Relaxed structures from a DFT study of an adlayer of SiH on Mo/Si-terminated tetragonal MoSi2(110)

They can include metastable forms and reference structures, such as a clean host or a free molecule. Learned potentials proposed many of the starting structures, and made any amorphous part.

A slab (H7Mo28Si63), relaxed in rev-vdW-DF2 with the first 42 atoms held:
98
Lattice="12.0174 0 0 -6.0044 10.4182 0 0 0 25" pbc="T T F"
Si 10.746 0.245 6
Mo 8.155 0.744 6
Si 5.564 1.243 6
Si 3.021 1.733 6
Mo 0.43 2.232 6
Si 9.857 2.732 6
Si 7.314 3.222 6
Mo 4.723 3.721 6
Si 2.132 4.22 6
Si -0.411 4.71 6
Mo -3.002 5.209 6
Si 6.424 5.708 6
Si 3.881 6.198 6
Mo 1.29 6.697 6
Si -1.301 7.197 6
Si -3.844 7.686 6
Mo 5.583 8.186 6
Si 2.992 8.685 6
Si 0.449 9.175 6
Mo -2.142 9.674 6
Si -4.733 10.173 6
Mo 0 0 8.274
Si 9.426 0.499 8.274
Si 6.884 0.989 8.274
Mo 4.293 1.488 8.274
Si 1.702 1.988 8.274
Si -0.841 2.477 8.274
Mo 8.585 2.977 8.274
Si 5.994 3.476 8.274
Si 3.451 3.966 8.274
Mo 0.86 4.465 8.274
Si -1.731 4.964 8.274
Si 7.744 5.454 8.274
Mo 5.153 5.953 8.274
Si 2.562 6.452 8.274
Si 0.019 6.942 8.274
Mo -2.572 7.441 8.274
Si 6.854 7.941 8.274
Si 4.312 8.431 8.274
Mo 1.721 8.93 8.274
Si -0.871 9.429 8.274
Si -3.413 9.919 8.274
Mo 8.161 0.758 10.524
Mo 0.441 2.222 10.517
Si 7.323 3.211 10.507
Mo 4.719 3.74 10.547
Si 2.136 4.188 10.531
Si -0.408 4.702 10.544
Mo 8.999 5.201 10.537
Si 6.403 5.717 10.544
Si -3.836 7.7 10.53
Mo 5.604 8.169 10.517
Si 2.938 8.695 10.501
Mo -2.133 9.67 10.549
Si 10.743 0.262 10.568
Si 5.576 1.237 10.579
Si 3.02 1.718 10.595
Si 9.88 2.723 10.561
Si 3.861 6.205 10.561
Mo 1.287 6.684 10.559
Si -1.291 7.188 10.598
Si 0.435 9.176 10.599
Si -4.708 10.183 10.582
Si 4.264 8.59 12.536
Mo 8.582 3.031 12.747
Si 6.068 3.441 12.668
Mo 0.822 4.425 12.715
Si -1.679 4.917 12.726
Si 7.665 5.512 12.738
Mo 5.999 10.388 12.745
Mo 4.347 1.541 12.779
Si -0.829 2.41 12.845
Si 3.38 3.937 12.807
Si 2.525 6.301 12.813
Mo -2.569 7.393 12.757
Si 6.94 7.968 12.803
Mo 1.796 8.926 12.769
Si 9.396 0.552 12.92
Si 6.929 0.931 12.875
Si 1.664 1.979 12.908
Mo 5.118 6.017 12.862
Si -0.91 9.451 12.914
Si -3.365 9.919 12.916
Si 0.012 7.075 13.009
H 8.609 2.949 14.619
Si 3.352 7.648 14.585
Si 5.56 8.763 14.653
Si 4.684 3.043 14.797
Si 8.508 4.644 14.821
Si 0.278 5.494 14.88
Si 6.106 5.04 15.044
Si -1.892 6.428 15.08
H 3.608 3.753 15.619
H 6.199 8.158 15.883
H 3.187 7.038 15.957
H 1.131 5.802 16.087
H 5.751 5.657 16.377
H -2.087 7.087 16.423

A slab (H7Mo28Si63), relaxed in rev-vdW-DF2 with the first 42 atoms held:
98
Lattice="12.0174 0 0 -6.0044 10.4182 0 0 0 25" pbc="T T F"
Si 10.746 0.245 6
Mo 8.155 0.744 6
Si 5.564 1.243 6
Si 3.021 1.733 6
Mo 0.43 2.232 6
Si 9.857 2.732 6
Si 7.314 3.222 6
Mo 4.723 3.721 6
Si 2.132 4.22 6
Si -0.411 4.71 6
Mo -3.002 5.209 6
Si 6.424 5.708 6
Si 3.881 6.198 6
Mo 1.29 6.697 6
Si -1.301 7.197 6
Si -3.844 7.686 6
Mo 5.583 8.186 6
Si 2.992 8.685 6
Si 0.449 9.175 6
Mo -2.142 9.674 6
Si -4.733 10.173 6
Mo 0 0 8.274
Si 9.426 0.499 8.274
Si 6.884 0.989 8.274
Mo 4.293 1.488 8.274
Si 1.702 1.988 8.274
Si -0.841 2.477 8.274
Mo 8.585 2.977 8.274
Si 5.994 3.476 8.274
Si 3.451 3.966 8.274
Mo 0.86 4.465 8.274
Si -1.731 4.964 8.274
Si 7.744 5.454 8.274
Mo 5.153 5.953 8.274
Si 2.562 6.452 8.274
Si 0.019 6.942 8.274
Mo -2.572 7.441 8.274
Si 6.854 7.941 8.274
Si 4.312 8.431 8.274
Mo 1.721 8.93 8.274
Si -0.871 9.429 8.274
Si -3.413 9.919 8.274
Mo 8.146 0.738 10.544
Si 3.05 1.734 10.531
Si 9.826 2.732 10.532
Mo 4.727 3.738 10.529
Mo 9.012 5.21 10.503
Si 6.442 5.729 10.542
Si 3.886 6.216 10.518
Mo 1.278 6.692 10.505
Si -1.304 7.188 10.55
Mo 5.596 8.196 10.506
Si 2.988 8.687 10.533
Mo -2.139 9.672 10.51
Si 10.736 0.255 10.601
Si 5.576 1.25 10.585
Mo 0.427 2.236 10.567
Si 7.291 3.221 10.594
Si 2.133 4.21 10.588
Si -0.42 4.706 10.592
Si -3.848 7.694 10.558
Si 0.425 9.154 10.552
Si -4.713 10.175 10.588
Mo 4.368 1.475 12.75
Mo 5.121 6.044 12.746
Si 2.586 6.324 12.726
Mo -2.587 7.424 12.685
Si 4.3 8.485 12.68
Mo 1.747 8.819 12.729
Mo -0.004 0.041 12.79
Si 6.837 0.692 12.819
Si 1.884 1.949 12.758
Si -1.026 2.575 12.766
Mo 8.505 3.008 12.751
Mo 0.869 4.427 12.763
Si 7.768 5.494 12.804
Si -0.016 6.889 12.8
Si 5.984 3.742 12.869
Si 3.485 3.945 12.88
Si -1.81 4.97 12.853
Si 6.896 8.001 12.909
Si -0.922 9.36 12.857
Si -3.339 9.918 12.872
Si 9.418 0.563 12.965
Si 6.47 2.206 14.45
Si 0.411 2.15 14.473
Si 1.86 7.311 14.811
Si 3.88 5.966 15.007
Si 2.906 9.575 14.955
Si 5.861 7.148 15.116
Si 5.312 9.468 15.062
H 3.611 4.724 15.81
H 0.817 6.976 15.837
H 6.996 6.502 15.871
H 0.395 2.222 15.968
H 6.445 2.189 15.951
H 2.138 10.145 16.126
H 5.704 10.111 16.371

A slab (H10Mo28Si66), relaxed in rev-vdW-DF2 with the first 42 atoms held:
104
Lattice="12.0174 0 0 -6.0044 10.4182 0 0 0 25" pbc="T T F"
Si 10.746 0.245 6
Mo 8.155 0.744 6
Si 5.564 1.243 6
Si 3.021 1.733 6
Mo 0.43 2.232 6
Si 9.857 2.732 6
Si 7.314 3.222 6
Mo 4.723 3.721 6
Si 2.132 4.22 6
Si -0.411 4.71 6
Mo -3.002 5.209 6
Si 6.424 5.708 6
Si 3.881 6.198 6
Mo 1.29 6.697 6
Si -1.301 7.197 6
Si -3.844 7.686 6
Mo 5.583 8.186 6
Si 2.992 8.685 6
Si 0.449 9.175 6
Mo -2.142 9.674 6
Si -4.733 10.173 6
Mo 0 0 8.274
Si 9.426 0.499 8.274
Si 6.884 0.989 8.274
Mo 4.293 1.488 8.274
Si 1.702 1.988 8.274
Si -0.841 2.477 8.274
Mo 8.585 2.977 8.274
Si 5.994 3.476 8.274
Si 3.451 3.966 8.274
Mo 0.86 4.465 8.274
Si -1.731 4.964 8.274
Si 7.744 5.454 8.274
Mo 5.153 5.953 8.274
Si 2.562 6.452 8.274
Si 0.019 6.942 8.274
Mo -2.572 7.441 8.274
Si 6.854 7.941 8.274
Si 4.312 8.431 8.274
Mo 1.721 8.93 8.274
Si -0.871 9.429 8.274
Si -3.413 9.919 8.274
Si 10.731 0.24 10.549
Mo 8.153 0.731 10.536
Mo 4.729 3.72 10.527
Si 2.153 4.217 10.544
Si -0.41 4.708 10.533
Si 6.427 5.718 10.502
Si 3.882 6.207 10.514
Mo 1.285 6.694 10.504
Mo 5.596 8.195 10.506
Si 2.989 8.669 10.532
Mo -2.134 9.695 10.544
Si 5.591 1.247 10.575
Si 3.035 1.725 10.571
Mo 0.425 2.232 10.577
Si 9.847 2.735 10.584
Si 7.317 3.208 10.602
Mo 9.008 5.194 10.57
Si -1.302 7.199 10.574
Si -3.833 7.694 10.564
Si 0.428 9.162 10.553
Si -4.712 10.182 10.558
Mo 0.886 4.494 12.747
Mo 5.113 6.025 12.698
Si 2.579 6.431 12.662
Mo -2.563 7.413 12.726
Mo 6.009 10.399 12.723
Si 6.9 0.761 12.829
Mo 4.356 1.504 12.797
Si 1.792 2.045 12.775
Si -0.967 2.379 12.843
Mo 8.523 2.976 12.844
Si 5.975 3.678 12.755
Si -1.599 4.991 12.794
Si 7.622 5.595 12.788
Si 6.858 7.963 12.81
Si 4.301 8.505 12.776
Mo 1.752 8.855 12.768
Si 9.4 0.509 12.869
Si 3.452 3.948 12.926
Si -0.002 6.954 12.916
Si -0.896 9.385 12.852
Si -3.437 9.79 12.894
Si 6.45 2.265 14.455
Si 8.936 4.922 14.541
H 11.928 0.005 14.65
Si 3.359 0.508 14.844
Si 0.024 3.273 14.818
Si 1.062 1.157 14.878
Si 4.938 7.406 14.896
Si 4.085 5.213 14.998
Si 3.019 8.894 15.017
Si 1.687 5.389 15.068
Si 1.057 7.694 15.145
H -0.938 3.831 15.836
H 6.088 7.848 15.758
H 3.355 10.125 15.813
H 6.377 2.221 15.951
H 4.841 4.42 16.034
H 8.813 5.262 15.996
H -0.039 8.28 15.996
H -2.05 10.302 16.08
H 1.342 4.708 16.392

A slab (H10Mo28Si66), relaxed in rev-vdW-DF2 with the first 42 atoms held:
104
Lattice="12.0174 0 0 -6.0044 10.4182 0 0 0 25" pbc="T T F"
Si 10.746 0.245 6
Mo 8.155 0.744 6
Si 5.564 1.243 6
Si 3.021 1.733 6
Mo 0.43 2.232 6
Si 9.857 2.732 6
Si 7.314 3.222 6
Mo 4.723 3.721 6
Si 2.132 4.22 6
Si -0.411 4.71 6
Mo -3.002 5.209 6
Si 6.424 5.708 6
Si 3.881 6.198 6
Mo 1.29 6.697 6
Si -1.301 7.197 6
Si -3.844 7.686 6
Mo 5.583 8.186 6
Si 2.992 8.685 6
Si 0.449 9.175 6
Mo -2.142 9.674 6
Si -4.733 10.173 6
Mo 0 0 8.274
Si 9.426 0.499 8.274
Si 6.884 0.989 8.274
Mo 4.293 1.488 8.274
Si 1.702 1.988 8.274
Si -0.841 2.477 8.274
Mo 8.585 2.977 8.274
Si 5.994 3.476 8.274
Si 3.451 3.966 8.274
Mo 0.86 4.465 8.274
Si -1.731 4.964 8.274
Si 7.744 5.454 8.274
Mo 5.153 5.953 8.274
Si 2.562 6.452 8.274
Si 0.019 6.942 8.274
Mo -2.572 7.441 8.274
Si 6.854 7.941 8.274
Si 4.312 8.431 8.274
Mo 1.721 8.93 8.274
Si -0.871 9.429 8.274
Si -3.413 9.919 8.274
Si 10.731 0.236 10.533
Mo 8.153 0.735 10.548
Si -0.404 4.703 10.509
Mo 8.992 5.218 10.526
Si 6.428 5.713 10.527
Si 3.891 6.197 10.528
Mo 1.284 6.692 10.517
Si -3.856 7.692 10.53
Mo 5.599 8.196 10.519
Si 2.998 8.659 10.544
Si 0.458 9.17 10.519
Si -4.729 10.192 10.511
Si 5.579 1.257 10.614
Si 3.027 1.738 10.615
Mo 0.44 2.223 10.561
Si 9.852 2.729 10.582
Si 7.316 3.21 10.589
Mo 4.728 3.719 10.557
Si 2.143 4.211 10.572
Si -1.291 7.206 10.559
Mo -2.138 9.676 10.572
Si -1.712 5.064 12.628
Mo 5.125 6 12.72
Si 2.567 6.396 12.675
Si -3.529 9.816 12.72
Mo 6.01 10.369 12.739
Si 9.423 0.492 12.825
Mo 4.358 1.475 12.83
Si -0.873 2.337 12.794
Mo 8.63 3.012 12.825
Si 6.032 3.658 12.804
Mo 0.793 4.492 12.782
Si 7.697 5.506 12.848
Mo -2.539 7.453 12.776
Si 6.854 7.899 12.811
Si 4.314 8.473 12.826
Mo 1.768 8.853 12.772
Si -0.792 9.383 12.774
Si 6.948 0.783 12.867
Si 1.757 2.16 12.903
Si 0.026 6.957 12.91
Si 3.468 3.933 12.967
Si 6.479 2.254 14.51
H 11.892 0.068 14.56
Si -1.138 3.843 14.591
H -2.344 7.105 14.572
Si -2.179 10.151 14.626
Si 1.551 0.653 14.705
Si -2.978 5.471 14.837
Si 4.924 7.322 14.938
Si 4.039 5.149 15.049
Si 3.049 8.87 15.032
Si 1.616 5.311 15.088
Si 1.118 7.64 15.161
H 6.084 7.776 15.78
H 3.396 10.108 15.807
H -0.93 3.207 15.941
H 6.49 2.187 16.009
H 4.831 4.324 16.03
H 0.027 8.246 16.002
H -1.817 9.64 15.982
H 1.206 4.651 16.385

A slab (H10Mo28Si66), relaxed in rev-vdW-DF2 with the first 42 atoms held:
104
Lattice="12.0174 0 0 -6.0044 10.4182 0 0 0 25" pbc="T T F"
Si 10.746 0.245 6
Mo 8.155 0.744 6
Si 5.564 1.243 6
Si 3.021 1.733 6
Mo 0.43 2.232 6
Si 9.857 2.732 6
Si 7.314 3.222 6
Mo 4.723 3.721 6
Si 2.132 4.22 6
Si -0.411 4.71 6
Mo -3.002 5.209 6
Si 6.424 5.708 6
Si 3.881 6.198 6
Mo 1.29 6.697 6
Si -1.301 7.197 6
Si -3.844 7.686 6
Mo 5.583 8.186 6
Si 2.992 8.685 6
Si 0.449 9.175 6
Mo -2.142 9.674 6
Si -4.733 10.173 6
Mo 0 0 8.274
Si 9.426 0.499 8.274
Si 6.884 0.989 8.274
Mo 4.293 1.488 8.274
Si 1.702 1.988 8.274
Si -0.841 2.477 8.274
Mo 8.585 2.977 8.274
Si 5.994 3.476 8.274
Si 3.451 3.966 8.274
Mo 0.86 4.465 8.274
Si -1.731 4.964 8.274
Si 7.744 5.454 8.274
Mo 5.153 5.953 8.274
Si 2.562 6.452 8.274
Si 0.019 6.942 8.274
Mo -2.572 7.441 8.274
Si 6.854 7.941 8.274
Si 4.312 8.431 8.274
Mo 1.721 8.93 8.274
Si -0.871 9.429 8.274
Si -3.413 9.919 8.274
Mo 8.156 0.741 10.515
Si 3.048 1.73 10.549
Si 9.83 2.735 10.549
Mo 4.721 3.724 10.515
Si 6.426 5.723 10.514
Si 3.876 6.202 10.51
Mo 1.277 6.69 10.503
Mo 5.596 8.193 10.503
Si 2.998 8.68 10.509
Si 0.448 9.16 10.513
Si -4.735 10.179 10.55
Si 10.73 0.25 10.589
Si 5.572 1.248 10.591
Mo 0.43 2.232 10.586
Si 7.306 3.217 10.591
Si 2.148 4.215 10.589
Si -0.409 4.704 10.55
Mo 9.01 5.198 10.564
Si -1.311 7.19 10.595
Si -3.833 7.692 10.595
Mo -2.136 9.685 10.564
Mo 5.121 6.013 12.699
Si 2.593 6.428 12.688
Si 4.28 8.454 12.687
Mo 1.752 8.871 12.699
Mo 11.97 0.018 12.776
Si 6.923 0.814 12.754
Mo 4.389 1.458 12.822
Si 1.887 1.946 12.784
Si -1.027 2.517 12.784
Mo 8.488 3.006 12.822
Si 5.954 3.65 12.754
Mo 0.908 4.447 12.776
Si -1.605 4.999 12.83
Si 7.627 5.577 12.79
Mo -2.572 7.441 12.778
Si -0.754 9.306 12.79
Si -3.539 9.883 12.83
Si 9.397 0.525 12.932
Si 3.48 3.938 12.936
Si 0.044 6.909 12.884
Si 6.829 7.974 12.881
Si 0.431 2.237 14.49
Si 6.44 2.233 14.466
Si 8.932 4.98 14.569
Si -2.06 9.897 14.569
Si 4.142 5.314 15.074
Si 1.736 5.412 15.078
Si 5.593 7.14 15.079
Si 1.277 7.743 15.079
Si 5.136 9.472 15.079
Si 2.73 9.568 15.073
H 6.876 6.688 15.753
H -0.005 8.197 15.753
H 8.062 0.232 15.885
H 4.815 4.235 15.889
H 0.429 2.233 15.985
H 6.439 2.231 15.963
H -2.972 5.187 16.047
H -2.176 9.691 16.046
H 1.257 4.832 16.389
H 5.614 10.053 16.389

A slab (H10Mo28Si66), relaxed in rev-vdW-DF2 with the first 42 atoms held:
104
Lattice="12.0174 0 0 -6.0044 10.4182 0 0 0 25" pbc="T T F"
Si 10.746 0.245 6
Mo 8.155 0.744 6
Si 5.564 1.243 6
Si 3.021 1.733 6
Mo 0.43 2.232 6
Si 9.857 2.732 6
Si 7.314 3.222 6
Mo 4.723 3.721 6
Si 2.132 4.22 6
Si -0.411 4.71 6
Mo -3.002 5.209 6
Si 6.424 5.708 6
Si 3.881 6.198 6
Mo 1.29 6.697 6
Si -1.301 7.197 6
Si -3.844 7.686 6
Mo 5.583 8.186 6
Si 2.992 8.685 6
Si 0.449 9.175 6
Mo -2.142 9.674 6
Si -4.733 10.173 6
Mo 0 0 8.274
Si 9.426 0.499 8.274
Si 6.884 0.989 8.274
Mo 4.293 1.488 8.274
Si 1.702 1.988 8.274
Si -0.841 2.477 8.274
Mo 8.585 2.977 8.274
Si 5.994 3.476 8.274
Si 3.451 3.966 8.274
Mo 0.86 4.465 8.274
Si -1.731 4.964 8.274
Si 7.744 5.454 8.274
Mo 5.153 5.953 8.274
Si 2.562 6.452 8.274
Si 0.019 6.942 8.274
Mo -2.572 7.441 8.274
Si 6.854 7.941 8.274
Si 4.312 8.431 8.274
Mo 1.721 8.93 8.274
Si -0.871 9.429 8.274
Si -3.413 9.919 8.274
Si 10.73 0.235 10.533
Mo 8.153 0.735 10.547
Si -0.404 4.703 10.51
Mo 8.993 5.217 10.526
Si 6.428 5.714 10.527
Si 3.89 6.198 10.528
Mo 1.284 6.692 10.516
Si -3.856 7.692 10.529
Mo 5.599 8.197 10.518
Si 2.996 8.659 10.544
Si 0.455 9.171 10.523
Si -4.726 10.191 10.517
Si 5.581 1.258 10.606
Si 3.027 1.738 10.614
Mo 0.44 2.222 10.562
Si 9.852 2.729 10.581
Si 7.317 3.211 10.59
Mo 4.729 3.72 10.556
Si 2.143 4.212 10.572
Si -1.289 7.205 10.555
Mo -2.139 9.679 10.575
Si -1.711 5.066 12.63
Mo 5.123 6.002 12.721
Si 2.565 6.398 12.675
Si -3.521 9.807 12.742
Mo 6.007 10.368 12.739
Si 9.421 0.492 12.825
Mo 4.362 1.484 12.826
Si -0.874 2.336 12.792
Mo 8.63 3.012 12.825
Si 6.027 3.66 12.804
Mo 0.793 4.491 12.781
Si 7.696 5.504 12.848
Mo -2.543 7.445 12.766
Si 6.854 7.9 12.806
Si 4.311 8.475 12.823
Mo 1.764 8.854 12.772
Si -0.808 9.383 12.786
Si 6.942 0.78 12.86
Si 1.758 2.162 12.896
Si 0.023 6.958 12.908
Si 3.468 3.937 12.973
Si 6.514 2.262 14.505
H 11.882 0.073 14.563
Si -1.143 3.844 14.588
H -2.388 7.148 14.572
Si 1.53 0.659 14.7
Si -2.178 10.243 14.652
Si -2.97 5.489 14.83
Si 4.925 7.33 14.936
Si 3.045 8.874 15.032
Si 4.04 5.156 15.052
Si 1.616 5.311 15.086
Si 1.115 7.639 15.16
H 6.086 7.786 15.775
H 3.395 10.113 15.804
H -0.943 3.211 15.94
H 6.48 2.165 16
H 4.834 4.345 16.042
H 0.022 8.244 15.999
H -1.808 9.68 15.986
H 1.209 4.645 16.381

A slab (H14Mo28Si70), relaxed in rev-vdW-DF2 with the first 42 atoms held:
112
Lattice="12.0174 0 0 -6.0044 10.4182 0 0 0 25" pbc="T T F"
Si 10.746 0.245 6
Mo 8.155 0.744 6
Si 5.564 1.243 6
Si 3.021 1.733 6
Mo 0.43 2.232 6
Si 9.857 2.732 6
Si 7.314 3.222 6
Mo 4.723 3.721 6
Si 2.132 4.22 6
Si -0.411 4.71 6
Mo -3.002 5.209 6
Si 6.424 5.708 6
Si 3.881 6.198 6
Mo 1.29 6.697 6
Si -1.301 7.197 6
Si -3.844 7.686 6
Mo 5.583 8.186 6
Si 2.992 8.685 6
Si 0.449 9.175 6
Mo -2.142 9.674 6
Si -4.733 10.173 6
Mo 0 0 8.274
Si 9.426 0.499 8.274
Si 6.884 0.989 8.274
Mo 4.293 1.488 8.274
Si 1.702 1.988 8.274
Si -0.841 2.477 8.274
Mo 8.585 2.977 8.274
Si 5.994 3.476 8.274
Si 3.451 3.966 8.274
Mo 0.86 4.465 8.274
Si -1.731 4.964 8.274
Si 7.744 5.454 8.274
Mo 5.153 5.953 8.274
Si 2.562 6.452 8.274
Si 0.019 6.942 8.274
Mo -2.572 7.441 8.274
Si 6.854 7.941 8.274
Si 4.312 8.431 8.274
Mo 1.721 8.93 8.274
Si -0.871 9.429 8.274
Si -3.413 9.919 8.274
Si 10.748 0.25 10.544
Mo 8.154 0.733 10.547
Si 5.561 1.233 10.549
Mo 0.424 2.206 10.55
Si 9.88 2.744 10.528
Si 7.331 3.232 10.509
Si 2.103 4.223 10.504
Si -0.436 4.718 10.541
Mo -2.997 5.211 10.514
Mo 1.296 6.71 10.528
Si -1.282 7.195 10.522
Si -3.851 7.684 10.548
Si 2.992 8.681 10.543
Mo -2.134 9.701 10.539
Si 3.023 1.723 10.561
Mo 4.718 3.713 10.622
Si 6.426 5.717 10.559
Si 3.887 6.206 10.562
Mo 5.577 8.189 10.558
Si 0.436 9.171 10.561
Si -4.733 10.169 10.567
Mo 8.592 3.023 12.704
Si 3.297 3.976 12.716
Mo 0.857 4.464 12.698
Mo -2.595 7.458 12.676
Si 9.434 0.557 12.806
Si 6.909 1.012 12.806
Si 1.666 1.975 12.832
Si -0.852 2.532 12.828
Si 6.136 3.486 12.754
Si 7.794 5.477 12.844
Si 2.515 6.443 12.798
Si -0.026 6.917 12.832
Si 6.835 7.957 12.834
Si 4.317 8.421 12.776
Mo 1.709 8.871 12.814
Si -0.913 9.378 12.828
Si -3.383 9.89 12.803
Si -1.716 5.02 12.851
Mo 5.991 10.413 12.893
Mo 4.321 1.46 13.003
Mo 5.13 5.973 12.968
Si 4.677 3.731 14.537
Si 8.38 1.591 14.832
Si 1.097 3.139 15.011
Si 8.365 4.184 14.997
Si 1.53 5.381 15.034
Si 6.806 6.302 15.032
Si -3.46 7.922 15.032
Si 10.47 0.082 15.056
Si 5.918 0.896 15.124
Si 3.02 8.636 15.06
Si 0.58 9.088 15.075
Si 2.79 1.399 15.188
Si 3.701 6.389 15.199
Si -4.69 9.962 15.189
H -0.154 2.709 15.728
H -2.48 4.69 15.787
H -0.185 8.049 15.826
H 0.561 6.145 15.888
H 4.795 3.733 16.022
H 7.31 3.722 15.982
H 1.89 9.033 16.233
H -2.714 7.692 16.328
H 10.776 0.755 16.363
H 6.246 6.016 16.407
H 5.674 1.553 16.456
H 3.424 1.686 16.53
H -5.401 9.891 16.523
H 4.14 6.05 16.595

A slab (H14Mo28Si70), relaxed in rev-vdW-DF2 with the first 42 atoms held:
112
Lattice="12.0174 0 0 -6.0044 10.4182 0 0 0 25" pbc="T T F"
Si 10.746 0.245 6
Mo 8.155 0.744 6
Si 5.564 1.243 6
Si 3.021 1.733 6
Mo 0.43 2.232 6
Si 9.857 2.732 6
Si 7.314 3.222 6
Mo 4.723 3.721 6
Si 2.132 4.22 6
Si -0.411 4.71 6
Mo -3.002 5.209 6
Si 6.424 5.708 6
Si 3.881 6.198 6
Mo 1.29 6.697 6
Si -1.301 7.197 6
Si -3.844 7.686 6
Mo 5.583 8.186 6
Si 2.992 8.685 6
Si 0.449 9.175 6
Mo -2.142 9.674 6
Si -4.733 10.173 6
Mo 0 0 8.274
Si 9.426 0.499 8.274
Si 6.884 0.989 8.274
Mo 4.293 1.488 8.274
Si 1.702 1.988 8.274
Si -0.841 2.477 8.274
Mo 8.585 2.977 8.274
Si 5.994 3.476 8.274
Si 3.451 3.966 8.274
Mo 0.86 4.465 8.274
Si -1.731 4.964 8.274
Si 7.744 5.454 8.274
Mo 5.153 5.953 8.274
Si 2.562 6.452 8.274
Si 0.019 6.942 8.274
Mo -2.572 7.441 8.274
Si 6.854 7.941 8.274
Si 4.312 8.431 8.274
Mo 1.721 8.93 8.274
Si -0.871 9.429 8.274
Si -3.413 9.919 8.274
Mo 8.153 0.751 10.537
Mo 0.425 2.21 10.543
Mo 4.712 3.73 10.543
Si 2.151 4.213 10.54
Si -0.405 4.7 10.502
Mo 9.011 5.188 10.536
Si 6.385 5.71 10.499
Mo 1.295 6.715 10.513
Si -1.274 7.198 10.519
Mo 5.585 8.184 10.546
Si 3.006 8.685 10.531
Mo -2.138 9.684 10.542
Si 10.75 0.263 10.57
Si 5.56 1.252 10.579
Si 3.027 1.733 10.552
Si 9.874 2.729 10.582
Si 7.279 3.217 10.588
Si 3.876 6.197 10.55
Si -3.85 7.688 10.554
Si 0.429 9.185 10.563
Si -4.732 10.175 10.569
Si 7.597 5.426 12.617
Mo 0.863 4.471 12.671
Si -1.631 4.967 12.713
Mo -2.576 7.407 12.698
Si 9.388 0.534 12.797
Si 6.908 1 12.788
Si 1.712 2.014 12.796
Mo 8.589 3.064 12.847
Si 3.506 3.957 12.816
Si 2.544 6.445 12.773
Si 0.013 6.949 12.805
Si 4.329 8.461 12.765
Mo 1.748 8.929 12.778
Si -3.39 9.898 12.826
Mo -0.003 0.01 12.882
Mo 4.296 1.476 12.871
Mo 5.127 5.99 12.894
Si 6.829 8 12.86
Si -0.913 9.38 12.877
Si -0.85 2.509 12.987
Si 5.956 3.495 13.162
Si -3.074 5.617 14.549
Si 1.222 3.269 14.924
Si 1.532 5.569 14.905
Si -3.445 8.171 14.949
Si 6.674 6.514 14.961
Si 3.034 8.757 15.037
Si 0.578 9.308 14.985
Si 5.678 1.061 15.148
Si 2.953 1.67 15.14
Si 9.544 2.255 15.139
Si 3.746 6.436 15.149
Si 10.584 0.132 15.171
Si 7.271 2.81 15.187
Si -4.574 10.264 15.181
H 0.545 6.282 15.781
H -0.107 8.238 15.787
H 0.162 2.894 15.915
H -2.403 5.32 15.852
H 10.126 3.217 16.139
H 7.16 4.005 16.119
H 1.93 9.205 16.175
H -2.729 7.925 16.263
H 6.193 6.583 16.392
H 3.356 2.148 16.51
H 4.104 5.899 16.508
H 11.02 0.138 16.61
H 5.157 1.034 16.561
H -4.985 10.01 16.606

A slab (H14Mo28Si70), relaxed in rev-vdW-DF2 with the first 42 atoms held:
112
Lattice="12.0174 0 0 -6.0044 10.4182 0 0 0 25" pbc="T T F"
Si 10.746 0.245 6
Mo 8.155 0.744 6
Si 5.564 1.243 6
Si 3.021 1.733 6
Mo 0.43 2.232 6
Si 9.857 2.732 6
Si 7.314 3.222 6
Mo 4.723 3.721 6
Si 2.132 4.22 6
Si -0.411 4.71 6
Mo -3.002 5.209 6
Si 6.424 5.708 6
Si 3.881 6.198 6
Mo 1.29 6.697 6
Si -1.301 7.197 6
Si -3.844 7.686 6
Mo 5.583 8.186 6
Si 2.992 8.685 6
Si 0.449 9.175 6
Mo -2.142 9.674 6
Si -4.733 10.173 6
Mo 0 0 8.274
Si 9.426 0.499 8.274
Si 6.884 0.989 8.274
Mo 4.293 1.488 8.274
Si 1.702 1.988 8.274
Si -0.841 2.477 8.274
Mo 8.585 2.977 8.274
Si 5.994 3.476 8.274
Si 3.451 3.966 8.274
Mo 0.86 4.465 8.274
Si -1.731 4.964 8.274
Si 7.744 5.454 8.274
Mo 5.153 5.953 8.274
Si 2.562 6.452 8.274
Si 0.019 6.942 8.274
Mo -2.572 7.441 8.274
Si 6.854 7.941 8.274
Si 4.312 8.431 8.274
Mo 1.721 8.93 8.274
Si -0.871 9.429 8.274
Si -3.413 9.919 8.274
Si 10.741 0.247 10.542
Mo 8.147 0.735 10.515
Mo 0.428 2.216 10.543
Si 9.883 2.736 10.518
Si 7.327 3.219 10.499
Si 2.106 4.221 10.512
Si -0.432 4.726 10.544
Mo -2.999 5.241 10.521
Mo 1.296 6.701 10.524
Si -3.854 7.692 10.545
Mo 5.578 8.181 10.549
Si 0.446 9.173 10.537
Si 5.569 1.224 10.575
Si 3.026 1.72 10.569
Mo 4.729 3.719 10.616
Si 6.421 5.713 10.565
Si 3.885 6.195 10.554
Si -1.288 7.199 10.565
Si 3.001 8.682 10.565
Mo -2.142 9.674 10.552
Si -4.748 10.177 10.557
Mo 8.614 2.988 12.646
Si 3.308 3.968 12.719
Mo 0.854 4.48 12.711
Mo 1.769 8.913 12.725
Si -3.44 9.911 12.741
Si 9.427 0.517 12.802
Si -0.855 2.517 12.803
Si 6.153 3.374 12.765
Si 7.786 5.439 12.791
Si 2.54 6.455 12.809
Mo -2.616 7.46 12.803
Si 6.8 7.951 12.804
Si 4.318 8.403 12.826
Si -0.767 9.433 12.847
Si 6.957 0.958 12.872
Mo 4.246 1.487 12.931
Si 1.65 1.969 12.854
Si -1.721 5 12.883
Si 0.045 6.937 12.855
Mo 5.968 10.412 12.876
Mo 5.166 5.925 12.999
Si 4.717 3.687 14.542
Si 8.697 1.81 14.923
Si -1.547 8.236 14.934
Si 4.849 0.063 15.02
Si 1.042 3.16 14.967
Si 8.576 4.158 14.97
Si 1.65 5.388 15.049
Si 10.437 0.062 15.137
Si -3.907 7.748 15.12
Si 2.79 8.752 15.134
Si 2.747 1.335 15.204
Si 6.76 5.808 15.167
Si 3.76 6.579 15.188
Si -4.822 9.937 15.186
H 7.444 1.216 15.497
H -2.159 4.8 15.467
H -0.19 2.721 15.716
H -0.607 7.492 15.822
H 0.703 6.144 15.931
H 5.932 0.447 15.977
H 4.818 3.611 16.027
H -2.953 7.632 16.354
H 1.935 8.917 16.371
H 10.827 0.641 16.471
H 3.304 1.778 16.547
H 6.253 5.557 16.558
H 4.223 6.16 16.559
H -5.376 9.971 16.587
